Relaxed structures from a DFT study of Cr on Se's site in free-standing monolayer 2H-WSe2

They can include metastable forms and reference structures, such as a clean host or a free molecule. Learned potentials proposed many of the starting structures, and made any amorphous part.

A slab (CrSe71W36, charge +2, net moment 4 μB), relaxed in r2SCAN+rVV10:
108
Lattice="19.7951 0 0 -9.8975 17.143 0 0 0 19" pbc="T T F"
Se 0.001 1.901 7.53
Se 3.297 1.922 7.66
Se 6.599 1.914 7.726
Se 9.898 1.908 7.739
Se 13.198 1.915 7.726
Se 16.502 1.922 7.662
Se -1.663 4.752 7.665
Se 1.664 4.755 7.662
Se 4.954 4.761 7.722
Se 8.249 4.765 7.741
Se 11.549 4.765 7.741
Se 14.842 4.761 7.723
Se -3.302 7.613 7.725
Se 0 7.62 7.706
Se 3.304 7.614 7.724
Se 6.604 7.618 7.741
Se 9.898 7.615 7.747
Se 13.193 7.619 7.742
Se -4.954 10.47 7.738
Se -1.655 10.476 7.726
Se 1.655 10.475 7.726
Se 4.954 10.47 7.737
Se 8.248 10.473 7.739
Se 11.549 10.473 7.74
Se -6.607 13.33 7.722
Se -3.299 13.331 7.726
Se 0 13.331 7.728
Se 3.3 13.332 7.725
Se 6.608 13.33 7.721
Se 9.898 13.323 7.72
Se -8.256 16.18 7.653
Se -4.946 16.186 7.708
Se -1.65 16.196 7.725
Se 1.651 16.195 7.725
Se 4.947 16.187 7.709
Se 8.256 16.181 7.652
W 3.265 0.023 9.333
W 16.531 0.023 9.334
W -0.001 0.08 9.254
W -1.563 2.807 9.272
W 1.566 2.81 9.268
W 0.001 5.675 9.336
W 6.587 0.006 9.385
W 13.208 0.007 9.385
W 4.923 2.854 9.378
W 8.243 2.86 9.404
W 11.554 2.859 9.405
W 14.875 2.854 9.378
W -3.289 5.693 9.379
W 3.29 5.695 9.377
W 6.591 5.711 9.404
W 9.899 5.709 9.413
W 13.205 5.711 9.405
W -4.943 8.56 9.404
W -1.646 8.56 9.385
W 1.646 8.56 9.385
W 4.946 8.561 9.403
W 8.25 8.573 9.412
W 11.546 8.572 9.412
W -6.6 11.437 9.403
W -3.304 11.428 9.397
W 0.001 11.42 9.392
W 3.304 11.429 9.396
W 6.601 11.436 9.402
W 9.898 11.428 9.402
W -8.262 14.308 9.374
W -4.96 14.286 9.384
W -1.651 14.291 9.392
W 1.651 14.29 9.392
W 4.961 14.286 9.384
W 8.262 14.308 9.373
W 0.001 17.14 9.397
Se 3.191 1.901 11.002
Se 16.605 1.9 11.003
Se -1.595 4.675 10.999
Se 1.597 4.676 10.998
Se 0 7.575 11.031
Se -4.987 16.209 11.028
Se 4.987 16.209 11.027
Se -8.297 16.284 10.996
Se 8.297 16.282 10.996
Se 6.57 1.904 11.055
Se 9.898 1.9 11.067
Se 13.226 1.905 11.056
Se 4.928 4.748 11.056
Se 14.868 4.747 11.057
Se 8.24 4.759 11.076
Se 11.557 4.758 11.076
Se -3.28 7.594 11.057
Se 3.282 7.595 11.055
Se 6.594 7.616 11.074
Se 9.898 7.616 11.08
Se 13.203 7.616 11.075
Se -4.948 10.474 11.067
Se -1.649 10.466 11.057
Se 1.651 10.465 11.057
Se 4.948 10.474 11.066
Se 8.246 10.485 11.074
Se 11.55 10.484 11.074
Se -3.306 13.341 11.057
Se 0 13.331 11.057
Se 3.307 13.342 11.057
Se -6.615 13.361 11.055
Se 6.616 13.36 11.054
Se 9.897 13.353 11.051
Se -1.662 16.196 11.059
Se 1.663 16.195 11.059
Cr 0.025 1.846 11.47

A slab (CrSe71W36, charge +1, net moment 5 μB), relaxed in r2SCAN+rVV10:
108
Lattice="19.7951 0 0 -9.8975 17.143 0 0 0 19" pbc="T T F"
Se 0.001 1.904 7.543
Se 3.304 1.917 7.67
Se 6.599 1.912 7.741
Se 13.198 1.913 7.742
Se 16.494 1.919 7.673
Se -1.664 4.756 7.673
Se 1.663 4.758 7.671
Se 4.956 4.765 7.738
Se 14.84 4.765 7.74
Se -3.307 7.614 7.742
Se 0 7.624 7.724
Se 3.306 7.614 7.741
Se -1.653 10.475 7.744
Se 1.653 10.475 7.743
Se -6.606 13.329 7.743
Se -3.301 13.329 7.744
Se 0 13.333 7.746
Se 3.301 13.33 7.743
Se 6.606 13.329 7.741
Se 9.898 13.325 7.739
Se -8.259 16.18 7.673
Se -4.944 16.187 7.724
Se -1.648 16.193 7.744
Se 1.648 16.193 7.744
Se 4.944 16.187 7.723
Se 8.259 16.181 7.672
Se 9.898 1.91 7.756
Se 8.251 4.764 7.76
Se 11.546 4.764 7.76
Se 6.602 7.619 7.759
Se 9.898 7.619 7.766
Se 13.193 7.619 7.761
Se -4.954 10.472 7.757
Se 4.954 10.472 7.755
Se 8.25 10.472 7.759
Se 11.546 10.472 7.761
W 3.265 0.019 9.347
W 16.529 0.019 9.346
W 0 0.088 9.275
W -1.571 2.811 9.276
W 1.576 2.813 9.271
W 0 5.674 9.347
W 6.589 0.005 9.4
W 9.898 0.001 9.414
W 13.206 0.005 9.4
W 4.923 2.856 9.39
W 8.241 2.857 9.42
W 11.555 2.857 9.421
W 14.873 2.856 9.392
W -3.286 5.691 9.392
W 3.286 5.691 9.39
W 6.594 5.711 9.42
W 9.898 5.713 9.431
W 13.201 5.711 9.422
W -4.946 8.564 9.421
W -1.65 8.56 9.401
W 1.65 8.56 9.4
W 4.946 8.564 9.42
W 8.247 8.571 9.43
W 11.548 8.571 9.431
W -6.603 11.434 9.421
W -3.301 11.427 9.414
W 0 11.423 9.409
W 3.301 11.427 9.413
W 6.603 11.434 9.42
W 9.897 11.433 9.421
W -8.261 14.308 9.391
W -4.958 14.29 9.401
W -1.653 14.287 9.409
W 1.654 14.287 9.409
W 4.959 14.29 9.4
W 8.261 14.308 9.391
Se 3.194 1.901 11.01
Se 16.602 1.9 11.011
Se -1.593 4.671 11.011
Se 1.594 4.671 11.009
Se 0 7.574 11.042
Se -4.986 16.212 11.042
Se 4.987 16.212 11.042
Se -8.298 16.285 11.011
Se 8.297 16.282 11.009
Se 6.567 1.904 11.069
Se 9.898 1.903 11.083
Se 13.228 1.903 11.069
Se 4.928 4.749 11.067
Se 14.868 4.749 11.069
Se 8.241 4.757 11.091
Se 11.554 4.757 11.091
Se -3.283 7.592 11.07
Se 3.283 7.591 11.068
Se 6.591 7.614 11.09
Se 9.897 7.619 11.098
Se 13.204 7.615 11.092
Se -4.947 10.476 11.084
Se -1.647 10.464 11.073
Se 1.648 10.464 11.072
Se 4.948 10.476 11.082
Se 8.247 10.484 11.091
Se 11.547 10.484 11.091
Se -3.308 13.34 11.073
Se 0 13.333 11.073
Se 3.309 13.34 11.072
Se -6.614 13.361 11.07
Se 6.614 13.36 11.068
Se 9.897 13.357 11.069
Se -1.66 16.194 11.073
Se 1.661 16.194 11.072
Cr 0.025 1.907 11.457

A slab (CrSe71W36, net moment 4 μB), relaxed in r2SCAN+rVV10:
108
Lattice="19.7951 0 0 -9.8975 17.143 0 0 0 19" pbc="T T F"
Se 0.002 1.887 7.634
Se -1.657 4.768 7.736
Se 1.659 4.774 7.731
Se -8.215 16.159 7.707
Se 8.213 16.157 7.704
Se 3.285 1.919 7.757
Se 6.592 1.913 7.814
Se 9.898 1.911 7.83
Se 13.205 1.913 7.814
Se 16.514 1.92 7.759
Se 4.95 4.76 7.807
Se 8.248 4.76 7.83
Se 11.549 4.759 7.83
Se 14.847 4.76 7.809
Se -3.303 7.617 7.803
Se 0 7.639 7.78
Se 3.305 7.619 7.802
Se 6.6 7.614 7.821
Se 9.899 7.611 7.829
Se 13.197 7.613 7.823
Se -4.949 10.471 7.815
Se -1.652 10.484 7.805
Se 1.652 10.484 7.804
Se 4.95 10.471 7.814
Se 8.247 10.465 7.815
Se 11.55 10.465 7.815
Se -6.596 13.321 7.797
Se -3.297 13.334 7.807
Se 0 13.34 7.812
Se 3.297 13.334 7.806
Se 6.596 13.32 7.796
Se 9.898 13.316 7.784
Se -4.938 16.192 7.789
Se -1.647 16.198 7.816
Se 1.647 16.198 7.815
Se 4.938 16.191 7.788
W 9.893 17.136 9.298
W 3.27 0.005 9.411
W 16.525 0.003 9.411
W -1.536 2.858 9.362
W 1.542 2.867 9.357
W 0.002 5.701 9.41
W 8.256 14.296 9.435
W 11.538 14.297 9.436
W 6.589 0.006 9.471
W 9.898 0.002 9.486
W 13.207 0.005 9.471
W 4.917 2.856 9.46
W 8.237 2.855 9.492
W 11.559 2.855 9.492
W 14.88 2.855 9.461
W -3.277 5.698 9.455
W 3.28 5.7 9.453
W 6.59 5.711 9.486
W 9.899 5.71 9.496
W 13.207 5.71 9.487
W -4.943 8.565 9.481
W -1.649 8.57 9.46
W 1.65 8.571 9.459
W 4.945 8.566 9.479
W 8.247 8.567 9.488
W 11.55 8.567 9.489
W -6.599 11.429 9.476
W -3.299 11.431 9.475
W 0 11.43 9.471
W 3.3 11.431 9.474
W 6.6 11.429 9.475
W 9.898 11.427 9.471
W -4.955 14.291 9.462
W -1.653 14.29 9.477
W 1.653 14.29 9.476
W 4.955 14.29 9.46
Se 3.167 1.908 11.07
Se 6.559 1.905 11.14
Se 13.237 1.904 11.141
Se 16.63 1.904 11.071
Se -1.584 4.702 11.087
Se 1.588 4.706 11.087
Se 14.878 4.749 11.134
Se 4.919 4.751 11.132
Se -3.28 7.599 11.13
Se 0.001 7.594 11.104
Se 3.282 7.6 11.128
Se -4.946 10.477 11.141
Se -1.648 10.471 11.133
Se 1.649 10.471 11.133
Se 4.947 10.477 11.14
Se 8.249 10.482 11.144
Se 11.547 10.482 11.144
Se -3.31 13.341 11.136
Se 0 13.335 11.138
Se 3.31 13.34 11.135
Se -6.616 13.355 11.122
Se 6.616 13.354 11.121
Se 9.897 13.351 11.112
Se -4.987 16.209 11.109
Se -1.661 16.195 11.143
Se 1.661 16.194 11.142
Se 4.987 16.207 11.108
Se -8.299 16.262 11.066
Se 8.296 16.258 11.067
Se 9.898 1.904 11.153
Se 8.238 4.758 11.157
Se 11.558 4.758 11.157
Se 6.59 7.616 11.151
Se 9.898 7.619 11.156
Se 13.207 7.615 11.151
Cr 0.021 1.678 11.366

A slab (CrSe71W36, net moment 6 μB), relaxed in r2SCAN+rVV10:
108
Lattice="19.7951 0 0 -9.8975 17.143 0 0 0 19" pbc="T T F"
Se 0.018 1.895 7.543
Se 1.667 4.791 7.637
Se 8.232 16.161 7.638
Se 3.309 1.915 7.657
Se 6.602 1.912 7.73
Se 13.204 1.912 7.738
Se 16.506 1.913 7.676
Se -1.652 4.749 7.676
Se 4.962 4.767 7.72
Se 14.85 4.76 7.739
Se -3.301 7.609 7.739
Se -0.002 7.634 7.708
Se 3.308 7.627 7.721
Se 6.606 7.62 7.744
Se -1.656 10.479 7.737
Se 1.649 10.482 7.729
Se 4.952 10.475 7.738
Se 8.251 10.469 7.744
Se -6.603 13.328 7.731
Se -3.303 13.332 7.739
Se -0.005 13.336 7.738
Se 3.294 13.331 7.729
Se 6.597 13.322 7.721
Se 9.899 13.32 7.72
Se -8.253 16.178 7.658
Se -4.949 16.19 7.716
Se -1.651 16.195 7.739
Se 1.644 16.194 7.737
Se 4.935 16.184 7.708
Se 9.902 1.91 7.752
Se 8.257 4.763 7.751
Se 11.554 4.761 7.758
Se 9.905 7.615 7.759
Se 13.201 7.613 7.759
Se -4.951 10.47 7.752
Se 11.551 10.468 7.752
W 19.744 0.045 9.244
W 1.587 2.878 9.242
W 3.265 0.02 9.337
W 16.521 -0.001 9.335
W -1.544 2.796 9.285
W 0.013 5.692 9.335
W 6.586 0.007 9.392
W 9.896 0.001 9.408
W 13.204 0 9.392
W 4.927 2.861 9.371
W 8.242 2.856 9.412
W 11.56 2.854 9.417
W 14.88 2.851 9.388
W -3.277 5.688 9.389
W 3.288 5.705 9.365
W 6.597 5.714 9.405
W 9.903 5.711 9.424
W 13.21 5.707 9.42
W -4.94 8.562 9.417
W -1.646 8.565 9.392
W 1.651 8.568 9.383
W 4.948 8.568 9.402
W 8.25 8.571 9.417
W 11.553 8.569 9.424
W -6.601 11.435 9.413
W -3.301 11.429 9.408
W -0.001 11.428 9.399
W 3.299 11.429 9.398
W 6.601 11.431 9.402
W 9.897 11.43 9.405
W -4.961 14.294 9.393
W -1.656 14.289 9.403
W 1.65 14.287 9.399
W 4.953 14.287 9.383
W 8.251 14.301 9.366
W 11.533 14.304 9.371
Se 3.18 1.922 10.984
Se 16.614 1.883 11.005
Se -1.572 4.67 11.004
Se 1.605 4.7 11.007
Se 4.925 4.754 11.045
Se 0.006 7.585 11.031
Se 3.286 7.597 11.049
Se 6.611 13.356 11.049
Se 9.893 13.359 11.046
Se -4.994 16.217 11.033
Se 4.981 16.202 11.031
Se -8.323 16.287 10.984
Se 8.279 16.26 11.008
Se 6.561 1.908 11.058
Se 9.898 1.903 11.076
Se 13.234 1.898 11.063
Se 14.88 4.742 11.066
Se 8.24 4.758 11.079
Se 11.559 4.754 11.086
Se -3.274 7.59 11.064
Se 6.591 7.616 11.074
Se 9.899 7.618 11.087
Se 13.209 7.613 11.086
Se -4.947 10.478 11.076
Se -1.647 10.468 11.064
Se 1.649 10.467 11.058
Se 4.947 10.477 11.065
Se 8.247 10.484 11.074
Se 11.546 10.485 11.079
Se -3.312 13.344 11.065
Se -0.001 13.334 11.064
Se 3.307 13.338 11.058
Se -6.619 13.365 11.058
Se -1.665 16.197 11.065
Se 1.658 16.192 11.064
Cr 0.008 1.906 11.457

A slab (CrSe71W36, charge +1, net moment 5 μB), relaxed in HSE06:
108
Lattice="19.7233 0 0 -9.8616 17.0809 0 0 0 19" pbc="T T F"
Se 0 1.898 7.522
Se 3.287 1.914 7.636
Se 16.438 1.915 7.638
Se -1.658 4.734 7.638
Se 1.657 4.736 7.636
Se -8.234 16.124 7.637
Se 8.233 16.124 7.637
Se 6.573 1.907 7.698
Se 9.862 1.904 7.71
Se 13.151 1.906 7.698
Se 4.936 4.748 7.696
Se 8.22 4.747 7.713
Se 11.504 4.747 7.714
Se 14.787 4.748 7.697
Se -3.294 7.585 7.699
Se -0.001 7.595 7.681
Se 3.294 7.585 7.698
Se 6.578 7.591 7.713
Se 9.862 7.591 7.719
Se 13.145 7.591 7.714
Se -4.936 10.435 7.711
Se -1.647 10.437 7.699
Se 1.647 10.437 7.698
Se 4.936 10.435 7.71
Se 8.22 10.435 7.713
Se 11.503 10.435 7.714
Se -6.583 13.282 7.698
Se -3.29 13.282 7.699
Se 0 13.285 7.7
Se 3.289 13.282 7.698
Se 6.583 13.282 7.698
Se 9.862 13.278 7.696
Se -4.928 16.13 7.681
Se -1.643 16.135 7.699
Se 1.642 16.135 7.699
Se 4.927 16.13 7.681
W -0.001 0.084 9.242
W -1.569 2.803 9.245
W 1.572 2.805 9.24
W 3.254 0.019 9.305
W 16.468 0.018 9.306
W 4.906 2.848 9.347
W 14.817 2.847 9.348
W -3.276 5.671 9.348
W -0.001 5.656 9.305
W 3.275 5.671 9.346
W -8.232 14.255 9.347
W 8.231 14.255 9.347
W 6.565 0.006 9.353
W 9.861 0.002 9.364
W 13.158 0.005 9.353
W 8.211 2.848 9.371
W 11.513 2.847 9.371
W 6.57 5.691 9.372
W 9.862 5.693 9.38
W 13.153 5.691 9.373
W -4.928 8.533 9.372
W -1.644 8.529 9.353
W 1.644 8.529 9.353
W 4.928 8.533 9.371
W 8.217 8.541 9.38
W 11.506 8.54 9.38
W -6.579 11.393 9.372
W -3.289 11.386 9.365
W 0 11.383 9.36
W 3.289 11.386 9.364
W 6.578 11.393 9.371
W 9.861 11.391 9.372
W -4.941 14.239 9.353
W -1.648 14.236 9.36
W 1.647 14.236 9.36
W 4.94 14.239 9.353
Se 3.192 1.892 10.966
Se 6.547 1.897 11.018
Se 9.861 1.896 11.03
Se 13.176 1.897 11.019
Se 16.531 1.891 10.967
Se -1.591 4.664 10.968
Se 1.59 4.665 10.966
Se 4.913 4.734 11.019
Se 8.212 4.741 11.037
Se 11.511 4.741 11.038
Se 14.81 4.734 11.021
Se -3.273 7.568 11.019
Se 0 7.552 10.993
Se 3.273 7.567 11.018
Se 6.568 7.588 11.037
Se 9.861 7.591 11.043
Se 13.155 7.588 11.038
Se -4.93 10.439 11.03
Se -1.642 10.428 11.02
Se 1.642 10.428 11.02
Se 4.929 10.439 11.029
Se 8.217 10.445 11.037
Se 11.505 10.445 11.038
Se -6.588 13.309 11.019
Se -3.296 13.292 11.02
Se 0 13.285 11.02
Se 3.295 13.291 11.02
Se 6.587 13.309 11.018
Se 9.861 13.305 11.02
Se -1.654 16.135 11.02
Se 1.653 16.135 11.02
Se -8.261 16.218 10.967
Se -4.966 16.152 10.993
Se 4.965 16.151 10.993
Se 8.26 16.217 10.967
Cr 0.027 1.895 11.478

A slab (CrSe71W36, net moment 4 μB), relaxed in HSE06:
108
Lattice="19.7233 0 0 -9.8616 17.0809 0 0 0 19" pbc="T T F"
Se 0.001 1.879 7.602
Se 3.27 1.915 7.72
Se 16.456 1.915 7.722
Se -1.652 4.748 7.698
Se 1.653 4.753 7.694
Se 0 7.612 7.737
Se 9.862 13.267 7.744
Se -8.19 16.101 7.672
Se -4.923 16.134 7.748
Se 4.922 16.133 7.748
Se 8.187 16.1 7.671
Se 6.567 1.907 7.772
Se 9.862 1.904 7.788
Se 13.158 1.906 7.774
Se 4.932 4.743 7.766
Se 8.218 4.743 7.787
Se 11.507 4.742 7.788
Se 14.793 4.743 7.768
Se -3.292 7.588 7.762
Se 3.293 7.59 7.76
Se 6.576 7.586 7.779
Se 9.863 7.583 7.786
Se 13.149 7.585 7.781
Se -4.931 10.433 7.772
Se -1.646 10.446 7.762
Se 1.646 10.446 7.761
Se 4.931 10.433 7.771
Se 8.217 10.426 7.772
Se 11.507 10.426 7.773
Se -6.572 13.273 7.755
Se -3.286 13.286 7.765
Se 0 13.292 7.769
Se 3.285 13.287 7.765
Se 6.572 13.272 7.755
Se -1.642 16.14 7.773
Se 1.641 16.14 7.773
W -1.53 2.851 9.322
W 1.535 2.859 9.318
W 9.857 17.076 9.265
W 3.259 0.006 9.37
W 6.564 0.005 9.426
W 9.862 0.002 9.44
W 13.159 0.005 9.427
W 16.464 0.004 9.371
W 4.9 2.848 9.417
W 8.207 2.845 9.446
W 11.517 2.845 9.447
W 14.825 2.847 9.419
W -3.267 5.677 9.413
W 0.002 5.682 9.366
W 3.269 5.679 9.41
W 6.566 5.69 9.441
W 13.158 5.689 9.443
W -4.926 8.534 9.435
W -1.643 8.539 9.414
W 1.643 8.54 9.413
W 4.927 8.535 9.433
W 8.217 8.536 9.442
W 11.508 8.536 9.443
W -6.575 11.387 9.43
W -3.288 11.389 9.428
W 0 11.389 9.425
W 3.288 11.389 9.428
W 6.575 11.387 9.429
W 9.862 11.384 9.426
W -4.938 14.238 9.416
W -1.647 14.238 9.43
W 1.647 14.238 9.43
W 4.937 14.238 9.416
W 8.226 14.242 9.392
W 11.497 14.243 9.393
W 9.862 5.689 9.451
Se 3.161 1.901 11.023
Se 16.563 1.898 11.026
Se -1.578 4.691 11.042
Se 1.582 4.695 11.042
Se -8.266 16.195 11.021
Se 8.263 16.192 11.022
Se 6.537 1.898 11.091
Se 9.862 1.897 11.104
Se 13.187 1.897 11.093
Se 4.903 4.735 11.086
Se 8.208 4.741 11.107
Se 11.515 4.741 11.108
Se 14.822 4.734 11.088
Se -3.269 7.573 11.081
Se 0.001 7.568 11.056
Se 3.27 7.574 11.079
Se 6.565 7.589 11.101
Se 9.862 7.591 11.107
Se 13.159 7.589 11.103
Se -4.929 10.439 11.092
Se -1.642 10.433 11.084
Se 1.642 10.433 11.083
Se 4.929 10.439 11.091
Se 8.218 10.444 11.094
Se 11.505 10.444 11.095
Se -6.591 13.305 11.074
Se -3.298 13.292 11.086
Se 0 13.286 11.089
Se 3.297 13.292 11.086
Se 6.591 13.303 11.073
Se 9.861 13.301 11.065
Se -4.968 16.149 11.061
Se -1.655 16.136 11.093
Se 1.655 16.135 11.093
Se 4.967 16.148 11.061
Cr 0.015 1.705 11.398

A slab (CrSe71W36, net moment 6 μB), relaxed in HSE06:
108
Lattice="19.7233 0 0 -9.8616 17.0809 0 0 0 19" pbc="T T F"
Se 0.017 1.888 7.526
Se 3.293 1.909 7.625
Se 16.451 1.909 7.644
Se -1.645 4.726 7.644
Se 1.661 4.772 7.603
Se -8.226 16.122 7.625
Se 8.203 16.103 7.603
Se 6.575 1.906 7.685
Se 9.865 1.904 7.702
Se 13.159 1.906 7.693
Se 4.941 4.75 7.678
Se 8.225 4.746 7.702
Se 11.512 4.744 7.708
Se 14.798 4.742 7.696
Se -3.289 7.579 7.693
Se -0.002 7.603 7.666
Se 3.295 7.598 7.677
Se 6.581 7.592 7.695
Se 9.868 7.588 7.708
Se 13.153 7.586 7.708
Se -4.934 10.432 7.702
Se -1.65 10.44 7.688
Se 1.642 10.443 7.682
Se 4.933 10.437 7.69
Se 8.221 10.432 7.695
Se 11.508 10.431 7.702
Se -6.581 13.281 7.685
Se -3.293 13.285 7.69
Se -0.006 13.288 7.688
Se 3.282 13.283 7.682
Se 6.573 13.275 7.677
Se 9.862 13.273 7.678
Se -4.935 16.134 7.673
Se -1.647 16.137 7.69
Se 1.638 16.136 7.688
Se 4.919 16.128 7.665
W 19.669 0.039 9.214
W 1.585 2.874 9.213
W 3.255 0.019 9.298
W 6.561 0.007 9.343
W 13.155 0.001 9.342
W 16.458 -0.001 9.295
W -1.543 2.788 9.257
W 14.824 2.842 9.345
W 4.911 2.852 9.327
W -3.267 5.668 9.345
W 0.012 5.675 9.296
W 3.278 5.686 9.323
W -1.641 8.535 9.343
W 1.645 8.538 9.335
W -0.002 11.387 9.347
W 3.286 11.388 9.346
W -4.943 14.242 9.343
W 1.643 14.236 9.346
W 4.933 14.234 9.334
W 8.219 14.246 9.322
W 11.49 14.249 9.327
W 9.859 0.001 9.355
W 8.212 2.847 9.36
W 11.517 2.844 9.364
W 6.573 5.695 9.354
W 9.866 5.691 9.369
W 13.161 5.687 9.368
W -4.923 8.531 9.364
W 4.93 8.538 9.351
W 8.219 8.54 9.363
W 11.51 8.538 9.369
W -6.577 11.393 9.36
W -3.29 11.388 9.355
W 6.576 11.389 9.351
W 9.86 11.388 9.354
W -1.65 14.238 9.35
Se 3.18 1.916 10.942
Se -8.287 16.217 10.942
Se 6.542 1.901 11.006
Se 9.861 1.896 11.019
Se 13.18 1.891 11.011
Se 16.54 1.874 10.963
Se -1.571 4.664 10.963
Se 1.604 4.697 10.966
Se 4.911 4.74 10.997
Se 8.211 4.742 11.023
Se 11.515 4.738 11.028
Se 14.82 4.728 11.016
Se -3.266 7.567 11.011
Se 0.005 7.564 10.982
Se 3.276 7.575 10.998
Se 6.568 7.59 11.018
Se 9.863 7.591 11.028
Se 13.159 7.586 11.029
Se -4.93 10.439 11.019
Se -1.642 10.432 11.009
Se 1.642 10.432 11.003
Se 4.928 10.44 11.01
Se 8.216 10.444 11.018
Se 11.504 10.445 11.023
Se -6.594 13.312 11.006
Se -3.299 13.294 11.01
Se -0.002 13.286 11.008
Se 3.292 13.29 11.003
Se 6.583 13.303 10.997
Se 9.856 13.305 10.997
Se -1.658 16.137 11.01
Se 1.65 16.133 11.009
Se 4.957 16.141 10.981
Se -4.972 16.155 10.984
Se 8.239 16.19 10.966
Cr -0.009 1.902 11.474

A slab (CrSe71W36, charge +2, net moment 4 μB), relaxed in HSE06:
108
Lattice="19.7233 0 0 -9.8616 17.0809 0 0 0 19" pbc="T T F"
Se 0 1.897 7.508
Se 3.284 1.916 7.629
Se 16.44 1.912 7.621
Se -1.655 4.735 7.622
Se 1.658 4.729 7.626
Se -8.234 16.124 7.628
Se 8.238 16.128 7.624
Se 6.572 1.904 7.684
Se 9.86 1.904 7.694
Se 13.154 1.908 7.68
Se 4.932 4.746 7.682
Se 8.22 4.749 7.699
Se 11.505 4.744 7.697
Se 14.786 4.747 7.681
Se -3.292 7.582 7.68
Se -0.002 7.592 7.667
Se 3.296 7.584 7.684
Se 6.579 7.588 7.698
Se 9.859 7.592 7.703
Se 13.148 7.593 7.697
Se -4.938 10.435 7.694
Se -1.645 10.438 7.683
Se 1.649 10.434 7.682
Se 4.934 10.435 7.695
Se 8.222 10.437 7.698
Se 11.504 10.434 7.699
Se -6.581 13.285 7.683
Se -3.29 13.28 7.684
Se -0.002 13.285 7.684
Se 3.292 13.284 7.682
Se 6.586 13.281 7.683
Se 9.86 13.281 7.682
Se -4.931 16.131 7.665
Se -1.642 16.137 7.683
Se 1.644 16.132 7.683
Se 4.929 16.132 7.668
W 0 0.089 9.235
W -1.571 2.805 9.228
W 1.564 2.8 9.237
W 3.256 0.019 9.295
W 6.562 0.001 9.34
W 9.865 0.002 9.35
W 13.156 0.009 9.338
W 16.473 0.017 9.293
W 4.911 2.849 9.337
W 14.82 2.846 9.333
W -3.275 5.67 9.333
W 0.004 5.653 9.294
W 3.274 5.672 9.336
W -1.647 8.529 9.339
W 1.643 8.527 9.339
W -3.29 11.382 9.35
W 0.005 11.382 9.345
W 3.286 11.389 9.35
W -4.938 14.242 9.34
W -1.649 14.238 9.345
W 1.648 14.232 9.345
W 4.943 14.238 9.339
W 11.492 14.249 9.336
W 8.23 14.258 9.335
W 8.209 2.849 9.357
W 11.514 2.844 9.356
W 6.567 5.687 9.359
W 9.866 5.693 9.365
W 13.15 5.693 9.357
W -4.923 8.533 9.357
W 4.932 8.533 9.357
W 8.215 8.543 9.366
W 11.506 8.537 9.365
W -6.58 11.396 9.357
W 6.58 11.39 9.357
W 9.864 11.394 9.359
Se 3.194 1.893 10.957
Se 6.549 1.894 11.008
Se 9.861 1.897 11.016
Se 13.179 1.898 11.007
Se 16.534 1.891 10.955
Se -1.59 4.664 10.954
Se 1.591 4.662 10.96
Se 4.911 4.734 11.011
Se 8.214 4.742 11.024
Se 11.513 4.738 11.025
Se 14.808 4.734 11.006
Se -3.272 7.565 11.007
Se -0.002 7.551 10.981
Se 3.275 7.569 11.006
Se 6.569 7.585 11.026
Se 9.86 7.591 11.03
Se 13.158 7.589 11.024
Se -4.932 10.438 11.016
Se -1.639 10.429 11.006
Se 1.643 10.425 11.008
Se 4.927 10.439 11.016
Se 8.22 10.446 11.026
Se 11.507 10.442 11.024
Se -6.585 13.31 11.008
Se -3.294 13.289 11.006
Se -0.002 13.285 11.006
Se 3.298 13.293 11.008
Se 6.589 13.307 11.006
Se 9.86 13.306 11.01
Se -1.651 16.137 11.007
Se 1.655 16.132 11.006
Se -8.26 16.214 10.955
Se -4.966 16.151 10.985
Se 4.964 16.153 10.979
Se 8.263 16.219 10.959
Cr -0.019 1.902 11.492
